Relaxed surfaces of Fe3GaSe2 (P63/mmc)

Miller indices refer to the conventional cell with roughly a = 4.0 Å, c = 15.4 Å. A slab's termination, or an adsorbate's site, needn't be the most stable one. Unless it was free, the lattice is the bulk crystal's, which may come from another functional.

A (0001) slab (6 Fe, 2 Ga and 4 Se atoms, net moment 16.9 μB), relaxed in r2SCAN:
12
Lattice="4.0117 0 0 -2.0058 3.4742 0 0 0 26.9252" pbc="T T F"
Se 2.006 1.158 7.07
Fe 0 0 8.102
Fe 2.006 1.158 9.477
Ga 0 2.316 9.477
Fe 0 0 10.852
Se 2.006 1.158 11.884
Se 0 2.316 15.041
Fe 0 0 16.073
Ga 2.006 1.158 17.448
Fe 0 2.316 17.448
Fe 0 0 18.823
Se 0 2.316 19.855

A (0001) slab with H added as an adsorbate (18 Fe, 6 Ga, 1 H and 12 Se atoms, net moment 48.9 μB), relaxed in r2SCAN with the first 18 atoms held:
37
Lattice="0 6.9484 0 -6.0175 3.4742 0 0 0 26.9252" pbc="T T F"
Se -2.006 1.158 5.82
Se -4.012 4.632 5.82
Se 0 4.632 5.82
Fe 0 0 6.852
Fe -2.006 3.474 6.852
Fe -4.012 6.948 6.852
Fe -2.006 1.158 8.227
Ga -4.012 2.316 8.227
Ga 0 2.316 8.227
Fe -4.012 4.632 8.227
Fe 0 4.632 8.227
Ga -2.006 5.79 8.227
Fe 0 0 9.602
Fe -2.006 3.474 9.602
Fe -4.012 6.948 9.602
Se -2.006 1.158 10.634
Se -4.012 4.632 10.634
Se 0 4.632 10.634
Se -4.029 2.341 13.792
Se -6.005 5.763 13.792
Se -1.963 5.815 13.792
Fe -1.993 3.481 14.784
Fe -3.999 6.956 14.784
Fe -6.004 3.482 14.942
Ga -1.961 1.148 16.191
Fe -3.958 2.301 16.184
Ga -4.03 4.622 16.19
Fe -6.004 5.844 16.184
Fe -2.032 5.775 16.184
Ga -6.004 8.15 16.191
Fe -1.993 3.482 17.513
Fe -3.998 6.955 17.513
Fe -6.004 3.482 17.65
Se -3.968 2.306 18.567
Se -6.005 5.833 18.567
Se -2.023 5.78 18.567
H -6.001 3.484 19.158

A (0001) slab with CO added as an adsorbate (1 C, 18 Fe, 6 Ga, 1 O and 12 Se atoms, net moment 50 μB), relaxed in r2SCAN with the first 18 atoms held:
38
Lattice="0 6.9484 0 -6.0175 3.4742 0 0 0 26.9252" pbc="T T F"
Se -2.006 1.158 5.82
Se -4.012 4.632 5.82
Se 0 4.632 5.82
Fe 0 0 6.852
Fe -2.006 3.474 6.852
Fe -4.012 6.948 6.852
Fe -2.006 1.158 8.227
Ga -4.012 2.316 8.227
Ga 0 2.316 8.227
Fe -4.012 4.632 8.227
Fe 0 4.632 8.227
Ga -2.006 5.79 8.227
Fe 0 0 9.602
Fe -2.006 3.474 9.602
Fe -4.012 6.948 9.602
Se -2.006 1.158 10.634
Se -4.012 4.632 10.634
Se 0 4.632 10.634
Se -0.006 2.316 13.799
Se -2.012 5.79 13.798
Se -4.017 9.264 13.798
Fe -2.013 3.474 14.825
Fe -4.017 6.948 14.825
Fe -0.006 6.948 14.824
Fe -0.006 2.316 16.202
Ga -4.018 4.632 16.199
Ga -0.007 4.632 16.197
Fe -2.012 5.791 16.2
Ga -2.012 8.107 16.199
Fe -4.018 9.264 16.2
Fe -2.01 3.475 17.576
Fe -4.021 6.949 17.575
Fe -0.007 6.949 17.574
Se -0.007 2.316 18.602
Se -2.014 5.791 18.6
Se -4.018 9.266 18.601
C -0.069 4.916 21.666
O -5.937 9.428 22.079

A (0001) slab with CO added as an adsorbate (1 C, 18 Fe, 6 Ga, 1 O and 12 Se atoms, net moment 48.7 μB), relaxed in r2SCAN with the first 18 atoms held:
38
Lattice="0 6.9484 0 -6.0175 3.4742 0 0 0 26.9252" pbc="T T F"
Se -2.006 1.158 5.82
Se -4.012 4.632 5.82
Se 0 4.632 5.82
Fe 0 0 6.852
Fe -2.006 3.474 6.852
Fe -4.012 6.948 6.852
Fe -2.006 1.158 8.227
Ga -4.012 2.316 8.227
Ga 0 2.316 8.227
Fe -4.012 4.632 8.227
Fe 0 4.632 8.227
Ga -2.006 5.79 8.227
Fe 0 0 9.602
Fe -2.006 3.474 9.602
Fe -4.012 6.948 9.602
Se -2.006 1.158 10.634
Se -4.012 4.632 10.634
Se 0 4.632 10.634
Se -0.003 2.271 13.79
Se -1.971 5.812 13.791
Se -4.053 9.286 13.791
Fe -2.009 3.473 14.765
Fe -4.015 6.948 14.765
Fe -0.003 6.948 14.993
Fe -0.003 2.342 16.188
Ga -4.04 4.617 16.194
Ga -0.003 4.661 16.194
Fe -2.032 5.777 16.189
Ga -1.984 8.091 16.194
Fe -3.992 9.251 16.189
Fe -2.009 3.474 17.473
Fe -4.015 6.948 17.473
Fe -0.003 6.948 17.945
Se -0.003 2.467 18.563
Se -2.141 5.714 18.564
Se -3.884 9.188 18.563
C -0.003 6.948 19.728
O -0.003 6.949 20.877

A (0001) slab (18 Fe, 6 Ga and 12 Se atoms, net moment 49.9 μB), relaxed in r2SCAN with the first 18 atoms held:
36
Lattice="0 6.9484 0 -6.0175 3.4742 0 0 0 26.9252" pbc="T T F"
Se -2.006 1.158 5.82
Se -4.012 4.632 5.82
Se 0 4.632 5.82
Fe 0 0 6.852
Fe -2.006 3.474 6.852
Fe -4.012 6.948 6.852
Fe -2.006 1.158 8.227
Ga -4.012 2.316 8.227
Ga 0 2.316 8.227
Fe -4.012 4.632 8.227
Fe 0 4.632 8.227
Ga -2.006 5.79 8.227
Fe 0 0 9.602
Fe -2.006 3.474 9.602
Fe -4.012 6.948 9.602
Se -2.006 1.158 10.634
Se -4.012 4.632 10.634
Se 0 4.632 10.634
Se -0.006 2.316 13.799
Se -2.012 5.79 13.798
Se -4.017 9.264 13.798
Fe -2.013 3.474 14.825
Fe -4.017 6.948 14.825
Fe -0.006 6.948 14.824
Fe -0.006 2.316 16.202
Ga -4.018 4.632 16.199
Ga -0.007 4.632 16.197
Fe -2.012 5.791 16.2
Ga -2.012 8.107 16.199
Fe -4.018 9.264 16.2
Fe -2.01 3.475 17.576
Fe -4.021 6.949 17.575
Fe -0.007 6.949 17.574
Se -0.007 2.316 18.602
Se -2.014 5.791 18.6
Se -4.018 9.266 18.601
